Relaxed structures: P-3m1 Rb2PtC2(10-10) on Fm-3m LiCl(100)

4 cells of Rb2PtC2(10-10) on 9 of LiCl(100), with [1-210] along [011]; the film is strained by +3.9% and +0.7% in the plane and −0.8% along its normal. The learned potential PET-MAD placed the film on the substrate, for up to three pairs of terminations. DFT then relaxed up to 6 Å on each side of the interface, with the rest of the substrate held and the rest of the film rigid, and the same atoms of each slab alone.

The interface (40 C, 72 Cl, 72 Li, 20 Pt and 40 Rb atoms), relaxed in r2SCAN+rVV10:
244
Lattice="10.7818 0 0 0 10.7818 0 0 0 56" pbc="T T F"
Cl 0.003 3.591 6.95
Cl 3.597 3.591 6.95
Cl 7.191 3.591 6.95
Cl 0.003 7.185 6.95
Cl 3.597 7.185 6.95
Cl 7.191 7.185 6.95
Cl 0.003 10.779 6.95
Cl 3.597 10.779 6.95
Cl 7.191 10.779 6.95
Li 1.8 1.8 7.126
Li 5.394 1.8 7.126
Li 8.988 1.8 7.126
Li 1.8 5.394 7.126
Li 5.394 5.394 7.126
Li 8.988 5.394 7.126
Li 1.8 8.988 7.126
Li 5.394 8.988 7.126
Li 8.988 8.988 7.126
Li 0.009 0.006 9.491
Li 3.603 0.006 9.491
Li 7.197 0.006 9.491
Li 0.009 3.6 9.491
Li 3.603 3.6 9.491
Li 7.197 3.6 9.491
Li 0.009 7.194 9.491
Li 3.603 7.194 9.491
Li 7.197 7.194 9.491
Cl 1.797 1.795 9.556
Cl 5.391 1.795 9.556
Cl 8.985 1.795 9.556
Cl 1.797 5.388 9.556
Cl 5.391 5.388 9.556
Cl 8.985 5.388 9.556
Cl 1.797 8.982 9.556
Cl 5.391 8.982 9.556
Cl 8.985 8.982 9.556
Cl 0 0 12.075
Cl 3.594 0 12.075
Cl 7.188 0 12.075
Li 1.797 1.797 12.075
Li 5.391 1.797 12.075
Li 8.985 1.797 12.075
Cl 0 3.594 12.075
Cl 3.594 3.594 12.075
Cl 7.188 3.594 12.075
Li 1.797 5.391 12.075
Li 5.391 5.391 12.075
Li 8.985 5.391 12.075
Cl 0 7.188 12.075
Cl 3.594 7.188 12.075
Cl 7.188 7.188 12.075
Li 1.797 8.985 12.075
Li 5.391 8.985 12.075
Li 8.985 8.985 12.075
Li 0 0 14.616
Li 3.594 0 14.616
Li 7.188 0 14.616
Cl 1.797 1.797 14.616
Cl 5.391 1.797 14.616
Cl 8.985 1.797 14.616
Li 0 3.594 14.616
Li 3.594 3.594 14.616
Li 7.188 3.594 14.616
Cl 1.797 5.391 14.616
Cl 5.391 5.391 14.616
Cl 8.985 5.391 14.616
Li 0 7.188 14.616
Li 3.594 7.188 14.616
Li 7.188 7.188 14.616
Cl 1.797 8.985 14.616
Cl 5.391 8.985 14.616
Cl 8.985 8.985 14.616
Cl 0 0 17.158
Cl 3.594 0 17.158
Cl 7.188 0 17.158
Li 1.797 1.797 17.158
Li 5.391 1.797 17.158
Li 8.985 1.797 17.158
Cl 0 3.594 17.158
Cl 3.594 3.594 17.158
Cl 7.188 3.594 17.158
Li 1.797 5.391 17.158
Li 5.391 5.391 17.158
Li 8.985 5.391 17.158
Cl 0 7.188 17.158
Cl 3.594 7.188 17.158
Cl 7.188 7.188 17.158
Li 1.797 8.985 17.158
Li 5.391 8.985 17.158
Li 8.985 8.985 17.158
Li 0 0 19.699
Li 3.594 0 19.699
Li 7.188 0 19.699
Cl 1.797 1.797 19.699
Cl 5.391 1.797 19.699
Cl 8.985 1.797 19.699
Li 0 3.594 19.699
Li 3.594 3.594 19.699
Li 7.188 3.594 19.699
Cl 1.797 5.391 19.699
Cl 5.391 5.391 19.699
Cl 8.985 5.391 19.699
Li 0 7.188 19.699
Li 3.594 7.188 19.699
Li 7.188 7.188 19.699
Cl 1.797 8.985 19.699
Cl 5.391 8.985 19.699
Cl 8.985 8.985 19.699
Cl 3.601 3.595 22.242
Cl 10.78 3.592 22.174
Cl 10.78 7.193 22.192
Cl 10.781 10.78 22.228
Cl 3.591 0 22.276
Cl 7.189 0 22.282
Li 1.81 1.784 22.29
Li 5.395 1.78 22.326
Li 8.965 1.783 22.295
Cl 7.182 3.596 22.257
Li 1.813 5.395 22.265
Li 5.395 5.396 22.329
Li 8.963 5.395 22.277
Cl 3.599 7.187 22.259
Cl 7.184 7.185 22.273
Li 1.812 8.994 22.303
Li 5.396 8.996 22.334
Li 8.962 8.995 22.307
Li 0.009 3.63 24.521
Li 0.008 7.141 24.558
Li 0.007 0.011 24.653
Li 3.53 3.622 24.683
Li 7.243 3.618 24.73
Li 3.528 7.146 24.737
Li 3.536 0.014 24.833
Cl 1.761 1.826 24.827
Cl 9.024 1.822 24.834
Cl 1.763 5.382 24.787
Cl 9.028 5.381 24.811
Li 7.246 7.146 24.791
Cl 1.762 8.967 24.849
Li 7.235 0.015 24.884
Cl 5.385 1.807 24.862
Cl 5.384 5.378 24.918
Cl 5.385 8.982 24.861
Cl 9.02 8.971 24.852
Rb 10.651 2.852 27.887
Rb 10.653 8.279 27.911
Rb 5.247 2.941 27.991
Rb 5.246 8.206 28.047
Pt 2.55 1.192 29.243
Pt 7.956 1.193 29.217
C 7.962 3.251 29.237
C 2.546 4.532 29.249
C 7.958 4.533 29.221
Pt 7.961 6.584 29.228
C 7.964 8.642 29.246
C 2.55 9.923 29.246
C 7.957 9.924 29.221
C 2.542 3.25 29.263
Pt 2.546 6.583 29.254
C 2.543 8.642 29.271
Rb 10.641 5.234 30.814
Rb 5.256 5.25 30.836
Rb 10.642 10.634 30.819
Rb 5.255 10.658 30.816
Rb 2.551 2.796 32.324
Rb 7.953 2.791 32.313
Rb 2.553 8.192 32.33
Rb 7.951 8.189 32.318
Pt 5.217 1.349 33.842
Pt 10.608 1.349 33.842
C 5.27 3.404 33.842
C 10.661 3.404 33.842
C 5.162 4.676 33.845
C 10.553 4.676 33.845
Pt 5.217 6.74 33.842
Pt 10.608 6.74 33.842
C 5.27 8.795 33.842
C 10.661 8.795 33.842
C 5.162 10.067 33.845
C 10.553 10.067 33.845
Rb 2.519 5.251 35.37
Rb 7.91 5.251 35.37
Rb 2.519 10.642 35.37
Rb 7.91 10.642 35.37
Rb 5.229 2.815 36.915
Rb 10.62 2.815 36.915
Rb 5.229 8.206 36.915
Rb 10.62 8.206 36.915
Pt 2.522 1.349 38.44
Pt 7.913 1.349 38.44
C 2.575 3.404 38.44
C 7.966 3.404 38.44
C 2.467 4.676 38.443
C 7.858 4.676 38.443
Pt 2.522 6.74 38.44
Pt 7.913 6.74 38.44
C 2.575 8.795 38.44
C 7.966 8.795 38.44
C 2.467 10.067 38.443
C 7.858 10.067 38.443
Rb 5.214 5.251 39.968
Rb 10.605 5.251 39.968
Rb 5.214 10.642 39.968
Rb 10.605 10.642 39.968
Rb 2.534 2.815 41.513
Rb 7.925 2.815 41.513
Rb 2.534 8.206 41.513
Rb 7.925 8.206 41.513
Pt 5.217 1.349 43.038
Pt 10.608 1.349 43.038
C 5.27 3.404 43.038
C 10.661 3.404 43.038
C 5.162 4.676 43.041
C 10.553 4.676 43.041
Pt 5.217 6.74 43.038
Pt 10.608 6.74 43.038
C 5.27 8.795 43.038
C 10.661 8.795 43.038
C 5.162 10.067 43.041
C 10.553 10.067 43.041
Rb 2.487 5.306 44.545
Rb 7.878 5.306 44.545
Rb 2.487 10.697 44.545
Rb 7.878 10.697 44.545
Rb 5.173 2.828 46.041
Rb 10.564 2.828 46.041
Rb 5.173 8.219 46.041
Rb 10.564 8.219 46.041
Pt 2.471 1.562 47.597
Pt 7.862 1.562 47.597
C 2.474 3.614 47.588
C 7.865 3.614 47.588
C 2.473 4.891 47.573
C 7.864 4.891 47.573
Pt 2.471 6.953 47.597
Pt 7.862 6.953 47.597
C 2.474 9.005 47.588
C 7.865 9.005 47.588
C 2.473 10.282 47.573
C 7.864 10.282 47.573
Rb 5.175 5.166 48.963
Rb 10.566 5.166 48.963
Rb 5.175 10.557 48.963
Rb 10.566 10.557 48.963

The strained slab of P-3m1 Rb2PtC2(10-10) alone (40 C, 20 Pt and 40 Rb atoms), relaxed in r2SCAN+rVV10:
100
Lattice="10.7818 0 0 0 10.7818 0 0 0 34.56" pbc="T T F"
Rb 5.253 2.837 6.748
Rb 10.644 2.843 6.749
Rb 5.253 8.231 6.748
Rb 10.643 8.234 6.748
Pt 2.558 1.129 8.108
Pt 7.949 1.13 8.108
C 2.557 3.184 8.114
C 7.948 3.185 8.115
C 2.558 4.466 8.1
C 7.949 4.467 8.099
Pt 2.558 6.52 8.107
Pt 7.949 6.521 8.108
C 2.557 8.575 8.114
C 7.948 8.576 8.114
C 2.558 9.857 8.099
C 7.949 9.858 8.1
Rb 5.256 5.209 9.672
Rb 10.647 5.209 9.672
Rb 5.256 10.6 9.672
Rb 10.647 10.6 9.672
Rb 2.566 2.764 11.169
Rb 7.957 2.763 11.169
Rb 2.566 8.155 11.169
Rb 7.957 8.155 11.169
Pt 5.229 1.332 12.688
Pt 10.62 1.332 12.688
C 5.282 3.388 12.688
C 10.673 3.388 12.688
C 5.174 4.66 12.692
C 10.565 4.66 12.692
Pt 5.229 6.723 12.688
Pt 10.62 6.723 12.688
C 5.282 8.778 12.688
C 10.673 8.778 12.688
C 5.174 10.051 12.692
C 10.565 10.051 12.692
Rb 2.531 5.235 14.217
Rb 7.922 5.235 14.217
Rb 2.531 10.626 14.217
Rb 7.922 10.626 14.217
Rb 5.241 2.798 15.761
Rb 10.632 2.798 15.761
Rb 5.241 8.189 15.761
Rb 10.632 8.189 15.761
Pt 2.534 1.332 17.287
Pt 7.925 1.332 17.287
C 2.587 3.388 17.287
C 7.978 3.388 17.287
C 2.479 4.66 17.29
C 7.87 4.66 17.29
Pt 2.534 6.723 17.287
Pt 7.925 6.723 17.287
C 2.587 8.778 17.287
C 7.978 8.778 17.287
C 2.479 10.051 17.29
C 7.87 10.051 17.29
Rb 5.226 5.235 18.815
Rb 10.617 5.235 18.815
Rb 5.226 10.626 18.815
Rb 10.617 10.626 18.815
Rb 2.546 2.798 20.359
Rb 7.937 2.798 20.359
Rb 2.546 8.189 20.359
Rb 7.937 8.189 20.359
Pt 5.229 1.332 21.885
Pt 10.62 1.332 21.885
C 5.282 3.388 21.885
C 10.673 3.388 21.885
C 5.174 4.66 21.888
C 10.565 4.66 21.888
Pt 5.229 6.723 21.885
Pt 10.62 6.723 21.885
C 5.282 8.778 21.885
C 10.673 8.778 21.885
C 5.174 10.051 21.888
C 10.565 10.051 21.888
Rb 2.499 5.289 23.391
Rb 7.89 5.289 23.391
Rb 2.499 10.68 23.391
Rb 7.89 10.68 23.391
Rb 5.185 2.812 24.887
Rb 10.576 2.812 24.887
Rb 5.185 8.203 24.887
Rb 10.576 8.203 24.887
Pt 2.483 1.546 26.443
Pt 7.874 1.546 26.443
C 2.486 3.598 26.434
C 7.877 3.598 26.434
C 2.485 4.875 26.419
C 7.876 4.875 26.419
Pt 2.483 6.937 26.443
Pt 7.874 6.937 26.443
C 2.486 8.989 26.434
C 7.877 8.989 26.434
C 2.485 10.266 26.419
C 7.876 10.266 26.419
Rb 5.187 5.15 27.809
Rb 10.578 5.15 27.809
Rb 5.187 10.541 27.809
Rb 10.578 10.541 27.809
